Relaxed surfaces of YAs2CuZn (P3m1)

Miller indices refer to the conventional cell with roughly a = 4.1 Å, c = 6.8 Å. A slab's termination, or an adsorbate's site, needn't be the most stable one. Unless it was free, the lattice is the bulk crystal's, which may come from another functional.

A (01-11) slab (10 As, 5 Cu, 5 Y and 5 Zn atoms), relaxed in r2SCAN with the first 9 atoms held:
25
Lattice="4.0923 0 0 -2.0462 7.5932 0 0 0 29.7072" pbc="T T F"
As 0 3.705 12.001
Zn 2.046 4.999 12.654
Cu 0 0.072 13.919
As 2.046 1.247 14.634
Y 0 3.21 14.934
As 2.046 5.359 15.135
Zn 0 6.653 15.789
Cu 2.046 1.726 17.053
As 0 2.901 17.768
As -0.001 5.58 8.269
Cu 2.045 4.38 8.413
As 2.046 1.984 8.793
Y 2.045 7.469 8.756
Zn -0.001 3.292 9.472
Cu -0.001 6.008 10.731
As 2.045 7.18 11.535
Y 2.045 1.586 11.739
Y 2.046 4.875 18.023
As 0.001 7.033 18.247
Zn 0.001 0.738 18.964
Cu 0.001 3.617 20.111
As 2.046 4.671 21.026
Y 0 6.621 20.993
Zn 2.047 2.313 21.334
As 0.001 1.019 21.501

A (11-20) slab (12 As, 6 Cu, 6 Y and 6 Zn atoms), relaxed in r2SCAN:
30
Lattice="6.7154 0 0 0 7.0881 0 0 0 25.5308" pbc="T T F"
As 5.035 2.309 7.472
As 1.696 4.791 7.518
Y 6.63 7.063 7.864
Zn 2.681 2.579 7.997
Cu 4.145 4.53 8.033
Cu 4.363 1.224 9.625
Y 6.613 3.538 9.558
Zn 2.474 5.849 9.608
As 1.681 1.151 9.71
As 5.004 5.935 9.739
As 4.999 2.369 11.709
As 1.692 4.722 11.727
Y 6.602 0.003 11.824
Zn 2.533 2.366 11.779
Cu 4.294 4.731 11.771
Y 6.602 3.548 13.706
As 1.692 1.178 13.804
Cu 4.294 1.187 13.759
Zn 2.533 5.91 13.752
As 4.999 5.913 13.822
As 5.004 2.391 15.792
As 1.681 4.695 15.821
Zn 2.474 2.305 15.922
Cu 4.363 4.768 15.906
Y 6.613 7.082 15.973
Cu 4.145 0.986 17.497
Zn 2.681 6.123 17.533
Y 6.63 3.519 17.667
As 1.696 1.247 18.013
As 5.035 5.853 18.059

A (0001) slab (4 As, 2 Cu, 2 Y and 2 Zn atoms), relaxed in r2SCAN with the first 4 atoms held:
10
Lattice="4.0923 0 0 -2.0462 3.544 0 0 0 26.963" pbc="T T F"
As 0 2.363 11.759
Zn 2.046 1.181 12.598
Cu 0 2.363 14.365
As 2.046 1.181 15.071
Cu 0 2.363 8.008
As 2.046 1.181 8.234
Y 0 0 9.888
Y 0 0 16.615
As 0 2.363 18.647
Zn 2.046 1.181 18.948

A (01-12) slab (12 As, 6 Cu, 6 Y and 6 Zn atoms), relaxed in r2SCAN with the first 10 atoms held:
30
Lattice="4.0923 0 0 0 9.7641 0 0 0 28.3327" pbc="T T F"
As 2.046 7.169 12.525
Zn 0 8.604 12.728
Y 0 5.069 13.024
Cu 0 1.771 13.07
As 2.046 3.114 13.37
As 0 9.742 14.962
Zn 2.046 1.413 15.166
Cu 2.046 4.344 15.507
Y 2.046 7.642 15.462
As 0 5.687 15.808
As 2.046 2.016 7.558
Zn 0 3.172 8.095
Y 0 9.727 8.212
As 2.046 7.771 8.294
Cu 0 6.698 8.792
As 0 4.624 10.08
Zn 2.046 6.121 10.241
Cu 2.046 8.924 10.545
Y 2.046 2.495 10.576
As 0 0.53 10.945
As 2.046 2.586 17.373
Zn 0 4.038 17.689
Y 0 0.485 17.902
Cu 0 6.943 17.894
As 2.046 8.278 18.285
Zn 2.046 6.236 19.527
As 0 5.066 20.018
Cu 2.046 0.038 20.136
Y 2.046 2.942 20.206
As 0 1.085 20.731
